Relaxed surfaces of MgCu2Sn3S8 (R-3m)

Miller indices refer to the conventional cell with roughly a = 7.4 Å, c = 18.1 Å. A slab's termination, or an adsorbate's site, needn't be the most stable one. Unless it was free, the lattice is the bulk crystal's, which may come from another functional.

A (21-37) slab (12 Cu, 6 Mg, 48 S and 18 Sn atoms), relaxed in r2SCAN+rVV10 with the first 33 atoms held:
84
Lattice="12.748 0 0 2.2108 12.5548 0 0 0 24.8491" pbc="T T F"
S 1.122 4.125 10.626
S 7.426 4.096 10.667
S 2.241 10.349 10.675
S 8.564 10.297 10.687
Cu 9.783 12.212 10.761
Sn 9.653 8.027 11.131
Cu 9.524 3.841 11.5
S 4.317 5.705 11.587
S 10.742 5.757 11.574
S 5.437 11.929 11.635
S 11.881 11.958 11.594
Sn 5.379 3.355 12.007
Mg 6.485 9.632 12.007
Sn 12.859 9.632 12.007
S 6.441 1.005 12.428
S 12.765 0.953 12.441
S 7.533 7.336 12.38
S 13.837 7.307 12.421
Cu 1.235 2.868 12.515
Sn 3.316 11.238 12.884
S 3.333 2.613 13.348
Cu 3.187 7.052 13.253
S 10.728 8.916 13.34
S 4.405 8.968 13.328
S 9.637 2.585 13.389
Sn 4.311 0.288 13.761
Mg 10.685 0.288 13.761
Sn 11.79 6.566 13.761
S 13.944 10.547 14.133
S 6.428 4.163 14.194
S 12.852 4.215 14.182
S 7.5 10.518 14.174
Cu 7.646 6.079 14.269
S 8.517 3.506 7.055
S 9.301 9.818 7.097
S 11.849 5.201 7.846
S 5.987 11.997 7.908
S 12.633 11.907 7.998
Sn 9.125 1.437 8.107
Cu 9.625 5.144 8.145
S 5.404 5.458 8.069
Cu 11.014 10.345 8.363
Mg 6.429 3.2 8.537
Sn 7.416 10.251 8.499
S 0.867 0.951 8.683
Sn 12.573 3.174 8.842
S 2.128 7.019 8.771
S 7.005 0.762 8.855
S 8.697 6.993 8.937
Sn 3.349 5.026 9.436
Cu 3.345 8.65 9.628
Cu 3.002 0.621 9.673
S 4.195 2.626 9.74
S 5.585 8.756 9.71
S 11.756 8.767 9.85
S 10.516 2.394 10.016
Mg 12.811 6.397 10.045
Sn 6.57 6.441 10.122
Sn 11.714 0.082 10.187
Sn 7.505 1.909 14.692
Cu 9.658 10.225 14.97
S 9.724 5.888 15.123
S 4.436 12.115 15.103
S 10.806 12.215 15.068
S 3.393 5.798 15.195
Mg 4.283 3.429 15.476
Sn 5.442 9.594 15.45
Sn 10.643 3.494 15.608
S 5.397 1.208 15.878
S 13.109 7.279 15.93
S 11.731 1.198 15.966
Cu 14.194 9.257 15.997
Cu 1.223 1.315 16.107
S 6.607 7.518 16.081
Sn 1.22 4.897 16.261
S 8.562 2.828 16.818
Mg 10.968 6.863 17.023
S 3.514 9.19 16.993
S 10.482 9.326 16.954
S 2.405 2.94 17.06
Sn 9.663 0.261 17.33
Sn 4.481 6.804 17.336
S 12.385 10.067 17.316
S 11.813 4.576 17.641

A (01-11) slab (12 Cu, 6 Mg, 48 S and 18 Sn atoms), relaxed in r2SCAN+rVV10 with the first 32 atoms held:
84
Lattice="7.3814 0 0 -3.6907 18.9551 0 0 0 25.8457" pbc="T T F"
S -1.781 15.031 10.628
S 1.781 15.031 10.628
S 0 5.538 10.662
Sn 0 13.281 11.172
S 0 1.998 11.735
S 3.691 2.068 11.682
S -1.781 11.53 11.716
S 1.781 11.53 11.716
Cu 3.691 15.175 11.851
Sn 1.845 0.285 12.175
Sn 5.536 0.285 12.175
Mg 0 9.762 12.175
Cu 3.691 4.349 12.499
S 1.781 7.994 12.634
S 5.6 7.994 12.634
S 0 17.527 12.615
S 3.691 17.456 12.668
Sn 0 6.244 13.178
S 1.781 4.493 13.722
S 5.6 4.493 13.722
S 3.691 13.916 13.741
S 0 13.986 13.688
Cu 3.691 8.139 13.857
Mg 0 2.725 14.181
Sn -1.845 12.203 14.181
Sn 1.845 12.203 14.181
Cu 0 16.267 14.505
S 1.781 0.957 14.64
S 5.6 0.957 14.64
S 0 10.49 14.621
S 3.691 10.419 14.674
Sn 3.691 18.162 15.184
Sn 3.691 8.404 7.149
S 0 15.925 7.53
S 3.691 16.129 7.506
S 1.91 6.66 7.713
S 5.471 6.66 7.713
Mg 3.691 4.867 8.209
Sn -1.95 14.486 8.253
Sn 1.95 14.486 8.253
S 1.878 3.083 8.388
S 5.503 3.083 8.388
S 3.691 12.634 8.352
S 0 12.733 8.513
Cu 0 10.67 8.702
Cu 3.691 17.838 8.948
Sn 3.691 1.723 9.198
S 3.691 9.114 9.704
S -1.733 18.594 9.687
S 1.733 18.594 9.687
Cu 0 3.202 9.768
S 0 8.912 9.805
Sn 1.895 7.231 10.138
Sn 5.486 7.231 10.138
Mg 0 16.857 10.092
Cu 3.691 11.445 10.372
S 3.691 5.54 10.641
S -1.924 16.35 15.647
S 1.924 16.35 15.647
S 3.691 6.961 15.705
S 0 6.893 15.807
Cu 3.691 0.981 15.928
Sn 2.006 5.142 16.212
Sn 5.376 5.142 16.212
Mg 3.691 14.574 16.243
S 3.691 3.284 16.46
Cu 0 9.199 16.543
S 0 3.66 16.719
S -1.957 12.853 16.664
S 1.957 12.853 16.664
Sn 3.691 10.832 17.149
Cu 0 13.573 17.421
Cu 0 1.781 17.604
S 3.691 18.671 17.793
S 0 18.755 17.941
S 1.856 9.482 17.962
S 5.525 9.482 17.962
Sn -1.733 16.908 18.027
Sn 1.733 16.908 18.027
Mg 3.691 7.829 18.065
S 2.634 5.652 18.734
S 4.747 5.652 18.734
S 0 15.292 18.84
S 3.691 15.492 18.776

A (01-12) slab (8 Cu, 4 Mg, 32 S and 12 Sn atoms), relaxed in r2SCAN+rVV10 with the first 26 atoms held:
56
Lattice="7.3814 0 0 0 14.6346 0 0 0 24.7128" pbc="T T F"
S 0 3.541 10.915
S 3.691 3.623 10.883
Sn 1.845 5.391 10.93
Sn 5.536 5.391 10.93
S 3.691 7.242 10.945
S 0 10.859 10.915
S 3.691 10.941 10.883
Sn 1.845 12.709 10.93
Sn 5.536 12.709 10.93
S 3.691 14.559 10.945
S 0 7.16 10.977
S 0 14.477 10.977
Cu 3.691 1.894 12.356
Cu 3.691 9.211 12.356
Sn 0 3.53 13.529
S 1.781 5.362 13.485
S 5.6 5.362 13.485
Mg 0 7.189 13.529
Sn 0 10.847 13.529
S 1.781 12.68 13.485
S 5.6 12.68 13.485
Mg 0 14.506 13.529
S 1.781 1.697 13.572
S 5.6 1.697 13.572
S 1.781 9.015 13.572
S 5.6 9.015 13.572
S 1.921 1.663 7.996
S 5.46 1.663 7.996
Cu 0 5.824 8.036
S 1.887 9.084 8.023
S 5.494 9.084 8.023
S 2.064 5.438 8.337
S 5.317 5.438 8.337
Mg 3.691 3.337 8.379
Sn 3.691 7.542 8.448
Mg 3.691 10.884 8.384
S 1.941 12.747 8.401
S 5.441 12.747 8.401
Sn 3.691 14.621 8.434
Cu 0 1.172 9.099
Cu 0 8.669 9.27
Cu 3.691 4.737 14.568
Cu 3.691 12.528 14.744
Sn 1.962 1.6 16.005
Sn 5.419 1.6 16.005
Sn 1.969 9.17 16.023
Sn 5.412 9.17 16.023
S 0 10.878 16.133
S 0 3.466 16.155
S 3.691 14.469 16.301
S 0 0.075 16.356
S 3.691 3.428 16.384
Cu 0 5.557 16.398
S 3.691 10.962 16.397
S 3.691 7.459 16.522
S 0 7.632 16.675

A (10-10) slab (10 Cu, 5 Mg, 40 S and 15 Sn atoms), relaxed in r2SCAN+rVV10 with the first 22 atoms held:
70
Lattice="7.3814 0 0 0 17.8447 0 0 0 24.9741" pbc="T T F"
S 3.691 10.387 11.348
S 0 1.461 11.422
Mg 0 5.948 11.422
S 0 10.435 11.422
Cu 0 12.858 11.422
Sn 3.691 14.871 11.422
Cu 0 16.883 11.422
S 3.691 1.51 11.495
Sn 1.845 2.974 12.487
Sn 5.536 2.974 12.487
S 1.781 7.458 12.45
S 5.6 7.458 12.45
S 1.909 16.335 12.524
S 5.472 16.335 12.524
S 0 4.439 13.479
Mg 3.691 0 13.552
S 3.691 4.487 13.552
Cu 3.691 6.91 13.552
Sn 0 8.922 13.552
Cu 3.691 10.935 13.552
S 0 13.406 13.626
S 3.691 13.358 13.552
S 3.691 13.522 7.093
S 0 13.552 7.058
Mg 0 0.31 7.731
S 1.835 1.775 7.984
S 5.546 1.775 7.984
Cu 0 11.522 8.018
S 1.849 10.361 8.175
S 5.532 10.361 8.175
Sn 1.858 14.646 8.368
Sn 5.523 14.646 8.368
S 3.691 7.478 9.242
Mg 3.691 11.701 9.162
S 0 16.271 9.198
S 3.691 16.33 9.186
Cu 3.691 1.389 9.257
Sn 0 2.846 9.309
S 0 7.449 9.373
Cu 3.691 5.414 9.955
Sn 1.847 8.918 10.234
Sn 5.534 8.918 10.234
S 1.747 4.44 10.393
S 5.635 4.44 10.393
S 1.948 13.299 10.389
S 5.434 13.299 10.389
S 1.973 1.534 14.579
S 5.408 1.534 14.579
S 1.774 10.456 14.613
S 5.608 10.456 14.613
Sn 1.868 14.852 14.642
Sn 5.513 14.852 14.642
Cu 0 0.664 15.041
S 3.691 16.29 15.603
Cu 0 4.307 15.741
S 0 7.418 15.684
S 0 16.34 15.716
Sn 3.691 3.356 15.8
Mg 0 11.875 15.793
S 3.691 7.322 15.876
Sn 1.898 8.966 16.567
Sn 5.483 8.966 16.567
S 1.787 13.385 16.757
S 5.595 13.385 16.757
S 1.779 4.165 17.024
S 5.602 4.165 17.024
Cu 3.691 12.254 17.17
S 0 10.111 17.812
S 3.691 10.173 17.906
Sn 0 14.87 17.944

A (12-32) slab (10 Cu, 5 Mg, 40 S and 15 Sn atoms), relaxed in r2SCAN+rVV10 with the first 22 atoms held:
70
Lattice="10.3936 0 0 -5.0609 11.579 0 0 0 26.047" pbc="T T F"
Cu 6.349 0.788 11.191
S -0.02 4.652 11.771
Sn 7.818 4.675 11.831
S -2.493 10.444 11.838
S 2.674 10.484 11.824
Sn 5.287 10.464 11.831
S 5.263 4.698 11.891
Cu -1.106 8.561 12.471
S 0.02 1.189 12.936
Sn 2.576 1.207 12.997
S -2.601 6.939 13.016
Mg 5.242 6.997 12.997
S 2.691 7.054 12.978
S 5.131 1.225 13.058
Cu 1.197 5.432 13.523
S 5.222 9.296 14.103
S 2.584 3.549 14.156
Sn 5.197 3.529 14.163
S 7.81 3.509 14.17
S 0.111 9.341 14.223
Sn 2.666 9.319 14.163
Cu 9.197 1.626 14.803
S 2.86 1.215 7.011
S 7.502 1.35 7.076
Sn 5.089 1.619 7.668
S -2.325 9.367 8.144
S -0.135 3.646 8.201
S 5.321 3.947 8.242
S 2.496 9.224 8.256
Cu 3.311 11.285 8.328
Sn 7.792 3.459 8.479
Mg 0.093 9.432 8.622
Sn -2.584 11.567 9.259
S 2.624 5.825 9.366
Cu -3.36 7.913 9.415
S 10.311 0.071 9.495
S -2.448 5.89 9.481
S 5.069 0.103 9.562
Sn 0.179 5.725 9.616
Cu 3.909 4.05 10.157
Sn 2.691 8.121 10.503
Mg 0.038 2.344 10.608
S 2.543 2.261 10.618
S 0.112 8.063 10.634
S 7.859 2.387 10.699
S 5.261 8.173 10.726
S 7.711 0.026 15.323
Sn -2.523 5.822 15.263
S 5.282 5.824 15.26
S 2.567 0.141 15.418
S 0.002 5.913 15.372
Mg 5.132 0.061 15.464
Cu -4.198 10.204 15.971
Sn 2.359 2.542 16.441
S 4.982 2.448 16.535
S 2.66 7.955 16.478
S -2.631 8.228 16.454
Sn 0.026 8.177 16.586
S -0.042 2.33 16.689
Cu 3.901 6.083 17.124
Sn 2.976 10.268 17.393
S 7.881 4.549 17.483
Mg 0.043 4.664 17.543
Cu 5.59 4.25 17.737
S 0.497 10.401 17.785
S 2.464 4.504 17.949
S 5.218 10.41 18.009
Sn -2.833 6.771 18.491
S -0.366 6.964 18.863
S 5.271 6.154 19.024

A (10-10) slab (10 Cu, 5 Mg, 40 S and 15 Sn atoms), relaxed in r2SCAN+rVV10:
70
Lattice="7.3814 0 0 0 17.8447 0 0 0 25.0478" pbc="T T F"
S 5.183 10.485 7.112
Sn 5.747 15.051 7.165
S 6.011 0.545 7.514
S 3.601 16.286 8.074
S 3.597 7.468 8.203
S 7.334 16.932 8.17
Sn 7.368 2.792 8.33
S 0.031 7.531 8.272
Mg 3.865 11.912 8.504
Cu 4.312 0.344 8.89
Sn 5.494 9.008 8.989
S 1.916 13.37 8.991
Cu 3.71 5.453 9.051
S 5.594 13.544 9.239
S 5.577 4.307 9.401
S 1.773 4.469 9.481
Sn 1.864 8.679 9.54
Sn 3.555 14.842 10.155
Mg 7.264 5.976 10.347
S 3.63 10.308 10.343
S 7.38 10.375 10.316
Cu 0.17 12.688 10.28
Cu 7.318 16.998 10.436
S 0.006 1.523 10.584
S 3.65 1.576 10.561
S 5.489 7.483 11.321
S 1.852 16.293 11.413
S 5.362 16.359 11.386
Sn 5.509 2.99 11.647
Sn 1.786 3.107 11.613
S 1.663 7.366 11.585
S 3.675 13.346 12.383
Mg 3.608 0 12.524
Cu 3.682 6.87 12.535
Sn 7.15 8.922 12.524
Cu 3.682 10.975 12.513
S 7.312 13.312 12.486
S 7.312 4.533 12.562
S 3.675 4.499 12.665
Sn 1.786 14.738 13.435
Sn 5.509 14.855 13.401
S 1.663 10.479 13.462
S 1.852 1.552 13.635
S 5.362 1.486 13.662
S 5.489 10.361 13.727
S 0.006 16.322 14.464
S 3.65 16.269 14.487
Cu 7.318 0.846 14.612
S 3.63 7.537 14.705
S 7.38 7.47 14.732
Mg 7.264 11.869 14.701
Cu 0.17 5.157 14.767
Sn 3.555 3.003 14.893
Sn 1.864 9.165 15.508
S 1.773 13.376 15.567
S 5.577 13.537 15.647
S 5.594 4.301 15.809
Cu 3.71 12.392 15.997
S 1.916 4.474 16.057
Sn 5.494 8.837 16.058
Cu 4.312 17.501 16.158
Mg 3.865 5.933 16.544
Sn 7.368 15.053 16.718
S 0.031 10.314 16.775
S 3.597 10.377 16.845
S 7.334 0.912 16.878
S 3.601 1.558 16.974
S 6.011 17.3 17.533
Sn 5.747 2.793 17.882
S 5.183 7.36 17.936

A (11-20) slab (6 Cu, 3 Mg, 24 S and 9 Sn atoms), relaxed in r2SCAN+rVV10 with the first 14 atoms held:
42
Lattice="7.3173 0 0 -0.1287 10.3928 0 0 0 23.6105" pbc="T T F"
Sn 1.797 2.598 10.915
S 1.768 5.153 10.851
S 5.42 5.239 10.851
Sn 5.391 7.795 10.915
S 1.826 0.043 10.978
S 5.362 10.35 10.978
Mg 0 0 12.76
Sn 3.659 0 12.76
S 0.029 2.551 12.76
S 3.647 2.613 12.76
Cu 5.617 4.024 12.76
Cu 1.572 6.369 12.76
S 3.541 7.78 12.76
S 7.16 7.841 12.76
S 1.846 0.115 6.866
S 5.342 10.278 6.866
S 1.713 4.793 7.168
S 5.475 5.599 7.168
Sn 1.767 2.329 7.556
Sn 5.422 8.064 7.556
Cu 5.195 0.793 8.893
Cu 1.994 9.6 8.893
Sn -0.064 5.196 9.013
Mg 3.594 5.196 8.956
S 3.678 2.584 9.111
S 7.161 2.559 9.147
S 0.028 7.833 9.147
S 3.51 7.809 9.111
S 1.837 5.095 14.51
S 5.352 5.298 14.51
S 5.497 0.048 14.563
S 1.691 10.345 14.563
Sn 1.844 2.509 14.745
Sn 5.345 7.884 14.745
Cu 5.382 1.913 15.828
Cu 1.806 8.479 15.828
Sn -0.064 5.196 15.986
Mg 3.594 5.196 16.19
S 7.27 2.794 16.548
S -0.081 7.599 16.548
S 3.491 2.778 16.586
S 3.698 7.615 16.586

A (11-29) slab (12 Cu, 6 Mg, 48 S and 18 Sn atoms), relaxed in r2SCAN+rVV10 with the first 31 atoms held:
84
Lattice="12.748 0 0 2.137 12.605 0 0 0 25.694" pbc="T T F"
Cu 7.387 7.393 11.074
Sn 3.242 8.095 11.1
Cu 11.846 8.798 11.127
S 6.441 3.23 11.514
S 12.765 3.276 11.487
S 13.944 9.56 11.547
S 7.5 9.609 11.557
Sn 4.311 4.672 11.974
Mg 10.685 4.672 11.974
Sn 5.379 10.975 11.974
S 2.18 6.114 12.433
S 3.259 12.34 12.391
S 9.563 12.389 12.4
S 8.605 6.068 12.46
Cu 9.524 0.547 12.821
Sn 5.379 1.249 12.847
Cu 1.235 1.952 12.873
S 4.291 9.035 13.234
S 3.333 2.714 13.294
S 9.637 2.763 13.303
S 10.715 8.989 13.261
Sn 7.516 4.129 13.72
Mg 2.211 10.431 13.72
Sn 8.585 10.431 13.72
S 5.396 5.494 14.137
S 11.7 5.543 14.147
S 12.879 11.827 14.207
S 6.454 11.873 14.18
Cu 13.798 6.306 14.567
Sn 9.653 7.008 14.594
Cu 5.509 7.711 14.62
S 11.491 7.609 7.108
S 6.489 3.822 7.261
Sn 9.345 8.948 7.58
S 12.782 4.382 8.035
S 13.633 10.702 8.017
Cu 13.239 8.498 8.221
S 7.593 0.501 8.387
Cu 7.834 2.749 8.569
Sn 10.636 5.852 8.629
Mg 5.195 4.968 8.733
S 0.973 0.816 8.762
S 8.43 6.989 8.89
S 2.177 7.223 8.933
Sn 11.652 11.798 8.933
Sn 11.917 2.411 9.38
S 9.677 3.588 9.44
Cu 2.731 1.632 9.822
S 3.229 3.803 9.796
S 10.409 9.921 9.832
S 4.297 10.072 9.785
Sn 1.159 5.292 10.161
Sn 2.206 11.481 10.164
Mg 8.615 11.659 10.21
S 5.32 6.602 10.604
S 4.321 0.304 10.657
S 11.748 6.558 10.735
S 10.696 0.374 10.752
S 12.78 2.11 14.936
S 7.601 8.422 14.939
S 6.433 2.198 15.03
S 13.924 8.518 14.985
Mg 4.259 3.506 15.484
Sn 11.792 9.844 15.543
Sn 10.71 3.63 15.554
Cu 8.011 0.871 15.879
S 8.605 5.041 15.91
S 2.52 5.199 15.931
S 9.645 11.289 15.926
S 3.105 11.412 16.076
Cu 5.215 12.164 16.233
Sn 11.584 0.099 16.304
Sn 1.326 3.313 16.702
S 10.627 7.945 16.805
S 9.777 1.69 16.927
S 4.854 8.501 16.895
S 3.188 1.775 17.045
Mg 8.279 9.492 16.993
Sn 2.307 9.123 17.151
Cu 12.411 6.653 17.537
S 5.957 10.224 17.486
S 12.047 4.41 17.646
S 12.857 10.775 17.657
S 1.44 7.475 18.598

A (20-25) slab (20 Cu, 10 Mg, 80 S and 30 Sn atoms), relaxed in r2SCAN+rVV10 with the first 48 atoms held:
140
Lattice="14.7627 0 0 -3.6907 15.9698 0 0 0 26.2295" pbc="T T F"
Sn 1.845 0.25 11.344
Sn 5.536 0.25 11.344
Sn 9.227 0.25 11.344
Sn 12.917 0.25 11.344
Sn 3.691 8.234 11.344
Sn 11.072 8.234 11.344
S 3.691 5.686 11.922
S 11.072 5.686 11.922
S -1.781 13.731 11.927
S 1.781 13.731 11.927
S 5.6 13.731 11.927
S 9.163 13.731 11.927
S 0 5.673 12.009
S 7.381 5.673 12.009
Cu 3.691 12.588 12.382
Cu 11.072 12.588 12.382
Mg 0 3.176 12.534
Mg 7.381 3.176 12.534
Cu 0 9.734 12.687
Cu 7.381 9.734 12.687
S 0 0.679 13.06
S 3.691 0.666 13.147
S 7.381 0.679 13.06
S 11.072 0.666 13.147
S -1.909 8.59 13.142
S 1.909 8.59 13.142
S 5.472 8.59 13.142
S 9.291 8.59 13.142
Sn 1.845 6.102 13.725
Sn 5.536 6.102 13.725
Sn 9.227 6.102 13.725
Sn 12.917 6.102 13.725
Sn 0 14.087 13.725
Sn 7.381 14.087 13.725
S 1.781 3.614 14.308
S 5.6 3.614 14.308
S 9.163 3.614 14.308
S 12.981 3.614 14.308
S 0 11.539 14.303
S 7.381 11.539 14.303
S 3.691 11.525 14.39
S 11.072 11.525 14.39
Cu 3.691 2.471 14.763
Cu 11.072 2.471 14.763
Mg 3.691 9.028 14.915
Mg 11.072 9.028 14.915
Cu 3.691 15.586 15.067
Cu 11.072 15.586 15.067
S 6.031 2.264 7.029
S 13.416 2.272 7.028
S 0.017 9.671 7.109
S 3.731 9.691 7.243
S 10.979 9.704 7.26
Mg 3.535 7.322 8.075
Mg 10.907 7.329 8.082
Cu 4.627 1.142 8.178
Cu 12.014 1.154 8.181
S 5.605 12.723 8.238
S 2.839 4.884 8.259
S 10.197 4.905 8.271
S -1.835 12.757 8.278
S 1.83 12.818 8.291
S 9.156 12.783 8.272
S 0.745 5.137 8.351
S 8.101 5.14 8.371
Sn -1.724 10.311 8.69
Sn 1.716 10.399 8.714
Cu 3.747 13.713 8.898
Cu 11.062 13.721 8.901
Sn -0.129 2.8 8.985
Sn 7.247 2.788 8.987
Sn 5.307 10.446 9.066
Sn 9.458 10.534 9.115
S 12.842 7.741 9.534
S 5.509 7.799 9.505
S 9.175 8.025 9.639
S 0.027 15.779 9.595
S 3.712 15.844 9.59
S 7.407 15.787 9.589
S 11.082 15.848 9.593
S 1.843 7.978 9.667
Cu 0.035 6.671 9.988
Cu 7.409 6.685 10.008
Mg -0.008 13.183 10.006
Mg 7.362 13.224 10.018
Cu 3.543 4.031 10.274
Cu 10.921 4.039 10.277
S -0.036 10.735 10.617
S 7.346 10.743 10.618
S 1.742 2.711 10.711
S 9.125 2.711 10.709
S 5.511 2.872 10.774
S 12.89 2.876 10.771
S 3.62 10.76 10.834
S 11.198 10.758 10.842
S -0.006 6.462 15.518
S 3.699 6.48 15.464
S 7.354 6.458 15.517
S 11.073 6.521 15.46
S 1.797 14.459 15.536
S -1.793 14.444 15.632
S 9.205 14.439 15.564
S 5.624 14.47 15.585
Sn 9.217 11.944 16.143
Sn -1.829 11.964 16.139
Sn 1.852 11.963 16.129
Sn 5.529 11.994 16.134
Sn -0.002 3.972 16.178
Sn 7.423 3.961 16.179
Cu 0.103 8.407 16.497
Cu 7.285 8.407 16.493
S 3.404 1.294 16.622
S 10.78 1.339 16.639
S -0.037 1.406 16.645
S -1.819 9.44 16.57
S 9.215 9.425 16.598
S 7.395 1.384 16.655
S 1.971 9.487 16.744
S 5.426 9.507 16.731
Cu 3.683 4.841 16.973
Mg 0.167 14.831 17.406
Mg 7.563 14.878 17.409
Cu 11.056 5.638 17.6
S 0.003 12.368 17.836
S 7.394 12.395 17.832
S 1.744 4.342 17.943
S 3.689 12.365 17.897
Sn 5.354 1.717 18
Sn 12.704 1.821 18.029
S 5.533 4.152 18.01
S 9.103 4.426 17.989
S 12.931 4.241 18.074
S 11.077 11.953 18.052
Sn 11.096 9.393 18.198
Sn 1.752 1.87 18.575
Sn 9.164 1.966 18.612
Sn 3.703 9.881 18.647
S 11.149 7.319 19.244
S 1.277 15.886 19.428
S 8.658 15.958 19.434
